Relaxed surfaces of Rb3Ag4F12 (Im-3m)

Miller indices refer to the conventional cell with roughly a = 8.7 Å. A slab's termination, or an adsorbate's site, needn't be the most stable one. Unless it was free, the lattice is the bulk crystal's, which may come from another functional.

A (100) slab (12 Ag, 36 F and 9 Rb atoms), relaxed in r2SCAN with the first 19 atoms held:
57
Lattice="8.5753 0 0 0 8.5753 0 0 0 26.6827" pbc="T T F"
Rb 4.288 0 12.238
F 2.207 2.207 12.238
F 6.368 2.207 12.238
Rb 0 4.288 12.238
Rb 4.288 4.288 12.238
F 2.207 6.368 12.238
F 6.368 6.368 12.238
F 4.288 2.08 14.318
F 2.08 4.288 14.318
F 6.495 4.288 14.318
F 4.288 6.495 14.318
F 2.207 0 14.445
F 6.368 0 14.445
Ag 2.144 2.144 14.381
Ag 6.431 2.144 14.381
F 0 2.207 14.445
F 0 6.368 14.445
Ag 2.144 6.431 14.381
Ag 6.431 6.431 14.381
Rb 4.288 0 8.052
F 1.991 1.991 8.055
F 6.584 1.991 8.055
Rb 0 4.288 8.052
F 1.991 6.584 8.055
F 6.584 6.584 8.055
Rb 0 0 8.211
F 2.222 0 10.146
F 6.353 0 10.146
Ag 2.142 2.142 10.128
Ag 6.433 2.142 10.128
F 0 2.222 10.146
F 0 6.353 10.146
Ag 2.142 6.433 10.128
Ag 6.433 6.433 10.128
F 4.288 2.075 10.163
F 2.075 4.288 10.163
F 6.5 4.288 10.163
F 4.288 6.5 10.163
F 2.066 2.066 16.469
F 6.509 2.066 16.469
F 2.066 6.509 16.469
F 6.509 6.509 16.469
Rb 0 0 16.616
Rb 4.288 0 16.667
Rb 0 4.288 16.667
F 2.148 0 18.704
F 6.427 0 18.704
F 0 2.148 18.704
F 0 6.427 18.704
F 4.288 2.083 18.803
Ag 2.16 2.16 18.767
Ag 6.416 2.16 18.767
F 2.083 4.288 18.803
F 6.492 4.288 18.803
Ag 2.16 6.416 18.767
Ag 6.416 6.416 18.767
F 4.288 6.492 18.803

A (110) slab (8 Ag, 24 F and 6 Rb atoms), relaxed in r2SCAN with the first 15 atoms held:
38
Lattice="7.4264 0 0 -2.4755 7.0017 0 0 0 28.0273" pbc="T T F"
Rb 0 0 12.453
Ag 3.713 0 12.453
F 5.024 1.699 12.453
Ag -1.238 3.501 12.453
F -0.073 5.303 12.453
F 2.475 0.797 14.014
F -0.073 2.6 14.014
F 5.024 4.402 14.014
F 2.475 6.204 14.014
F 0 0 15.395
Ag 1.238 1.75 15.485
Rb 4.951 1.75 15.485
Rb 0 5.251 15.485
Ag 3.713 5.251 15.485
F 2.475 3.501 15.575
F 0.017 2.627 8.135
F 2.48 6.11 8.135
F 2.665 3.367 9.237
Ag 1.314 1.704 9.34
Ag 3.782 5.195 9.34
Rb 5.101 1.644 9.367
F -2.361 6.921 9.368
Rb 0.243 5.079 9.451
F 2.559 0.744 10.621
F 5.103 4.341 10.621
F -0.086 2.573 11.016
F 2.497 6.225 11.016
F 2.527 0.922 16.852
F 4.924 4.312 16.852
F 0.024 2.736 17.102
F 2.379 6.067 17.102
F 5.013 1.707 18.408
Ag -1.172 3.456 18.554
F 0.211 5.102 18.633
Ag 1.302 6.955 18.554
Rb 2.64 3.384 18.72
F 2.728 0.867 19.909
F 5.043 4.141 19.909

A (310) slab (16 Ag, 48 F and 12 Rb atoms), relaxed in r2SCAN with the first 30 atoms held:
76
Lattice="8.5753 0 0 -4.2876 13.5587 0 0 0 26.747" pbc="T T F"
F 0 9.531 11.36
F -2.08 11.545 11.897
F 2.08 11.545 11.897
F 2.08 4.806 11.977
F 6.495 4.806 11.977
Ag 2.144 0 12.635
Ag 6.431 0 12.635
F 0 0.08 12.595
Rb 0 6.779 12.635
Rb 4.288 6.779 12.635
F 0 13.478 12.675
F -2.08 8.753 13.293
F 2.08 8.753 13.293
F 2.08 2.014 13.373
F 6.495 2.014 13.373
F 0 4.027 13.911
Ag 2.144 4.068 13.991
Ag 6.431 4.068 13.991
Rb 0 10.847 13.991
F 4.288 4.108 14.072
F 2.207 6.122 14.609
F 6.368 6.122 14.609
F -2.08 12.941 14.689
F 2.08 12.941 14.689
Rb 0 1.356 15.347
Rb 4.288 1.356 15.347
Ag -2.144 8.135 15.347
Ag 2.144 8.135 15.347
F 0 8.216 15.307
F 4.288 8.055 15.387
F -2.199 13.241 7.996
F 6.449 3.943 8.402
Ag 2.103 1.572 8.53
F 4.149 1.558 8.553
F 0.034 1.591 8.683
Rb 4.278 8.443 8.665
Ag 6.326 1.897 8.93
F 2.072 3.496 9.072
F -2.256 10.146 9.368
F 2.352 10.279 9.354
F 4.353 5.758 9.543
Ag 6.443 5.543 9.683
Ag 2.162 5.493 9.805
Rb -0.102 12.17 9.759
F -0.048 5.465 9.887
Rb 4.383 12.256 9.91
F 6.418 0.359 10.36
F -2.168 7.365 10.624
F 2.238 7.486 10.577
F 2.056 0.665 10.679
Rb 0.134 2.807 11.296
F 4.353 9.389 11.307
Ag -2.117 9.46 11.314
Ag 2.173 9.514 11.298
F 6.351 3.398 15.9
F 2.054 10.093 15.915
F -2.078 10.253 15.922
F 2.203 3.373 15.977
F 0.145 12.195 16.54
Ag -2.157 12.177 16.614
Ag 2.134 12.248 16.61
F 4.118 12.267 16.59
Rb 4.459 5.54 16.887
F 2.118 0.561 17.217
F 6.392 0.915 17.327
F 2.294 7.631 17.369
F -2.266 7.748 17.385
Rb 4.261 9.64 17.917
Rb 0.004 9.441 18.004
Ag 2.047 2.611 18.062
F 4.307 2.73 18.064
F -0.167 2.642 18.164
Ag 6.367 2.698 18.153
F -2.136 11.322 18.432
F 2.118 11.408 18.411
F 6.286 4.461 18.918

A (411) slab (24 Ag, 72 F and 18 Rb atoms), relaxed in r2SCAN with the first 42 atoms held:
114
Lattice="12.1273 0 0 -6.0637 12.8629 0 0 0 27.9074" pbc="T T F"
F -4.503 12.212 11.873
F 4.503 12.212 11.873
F -1.561 12.17 11.992
F 1.561 12.17 11.992
Ag 0 0.715 12.423
Ag 6.064 0.715 12.423
Rb -3.032 7.146 12.423
Rb 3.032 7.146 12.423
F 6.064 7.061 12.393
F 0 7.231 12.453
F 4.503 2.123 12.853
F 7.625 2.123 12.853
F 1.561 2.08 12.973
F 10.566 2.08 12.973
Ag 3.032 3.573 13.433
Ag 9.095 3.573 13.433
F -2.942 10.005 13.433
Rb 0 10.005 13.433
F 2.942 10.005 13.433
F 4.503 5.066 13.894
F 7.625 5.066 13.894
F -1.561 5.023 14.014
F 1.561 5.023 14.014
Rb 3.032 0 14.444
Rb 9.095 0 14.444
Ag 0 6.431 14.444
Ag 6.064 6.431 14.444
F 0 12.778 14.414
F 0 0.085 14.474
F -1.561 7.839 14.874
F 1.561 7.839 14.874
F 4.503 7.797 14.994
F 7.625 7.797 14.994
Rb 0 2.858 15.455
F 2.942 2.858 15.455
F 9.185 2.858 15.455
Ag -3.032 9.29 15.455
Ag 3.032 9.29 15.455
F -1.561 10.783 15.915
F 1.561 10.783 15.915
F -4.503 10.74 16.035
F 4.503 10.74 16.035
F 1.368 1.016 7.938
F 10.76 1.016 7.938
Ag 0 2.361 8.271
F 0 8.559 8.545
F 6.064 8.742 8.488
Rb -2.944 8.78 8.504
Rb 2.944 8.78 8.504
Ag 6.064 3.039 8.596
F 4.041 3.436 8.609
F 8.086 3.436 8.609
F -1.361 3.743 8.619
F 1.361 3.743 8.619
Ag 2.902 5.04 9.314
Ag 9.225 5.04 9.314
Rb 6.064 11.577 9.282
F -3.209 11.338 9.509
F 3.209 11.338 9.509
F 4.52 6.378 9.814
F 7.607 6.378 9.814
F -1.688 6.595 9.899
F 1.688 6.595 9.899
Rb 3.005 1.347 10.273
Rb 9.122 1.347 10.273
F 6.064 1.679 10.411
Ag 6.064 7.804 10.361
Ag 0 7.864 10.446
F 0 1.356 10.462
F 4.512 9.164 10.907
F 7.616 9.164 10.907
F -1.589 9.239 11.023
F 1.589 9.239 11.023
F 3.171 4.258 11.453
F 8.957 4.258 11.453
Ag -3.071 10.699 11.459
Ag 3.071 10.699 11.459
Rb 6.064 4.293 11.625
F 0 5.625 16.366
F 6.064 5.885 16.421
Ag 6.064 12.135 16.409
Ag 0 12.194 16.414
Rb 3.05 5.718 16.516
Rb 9.077 5.718 16.516
F 1.536 0.66 16.786
F 10.591 0.66 16.786
F 4.514 0.768 16.861
F 7.614 0.768 16.861
Ag 3.061 2.174 17.426
Ag 9.066 2.174 17.426
F -3.018 8.533 17.429
F 3.018 8.533 17.429
F -1.524 3.548 17.891
F 1.524 3.548 17.891
Rb 6.064 8.692 17.971
F 4.649 3.687 18.107
F 7.478 3.687 18.107
F 6.064 11.434 18.322
F 0 11.719 18.404
Ag 0 4.865 18.518
Ag 6.064 5.025 18.577
Rb -3.148 11.512 18.564
Rb 3.148 11.512 18.564
F -1.546 6.206 19.033
F 1.546 6.206 19.033
F 4.632 6.346 19.035
F 7.495 6.346 19.035
F 3.266 1.369 19.266
F 8.861 1.369 19.266
Rb 6.064 1.465 19.316
Ag -2.839 7.721 19.472
Ag 2.839 7.721 19.472
F -3.955 9.285 20
F 3.955 9.285 20
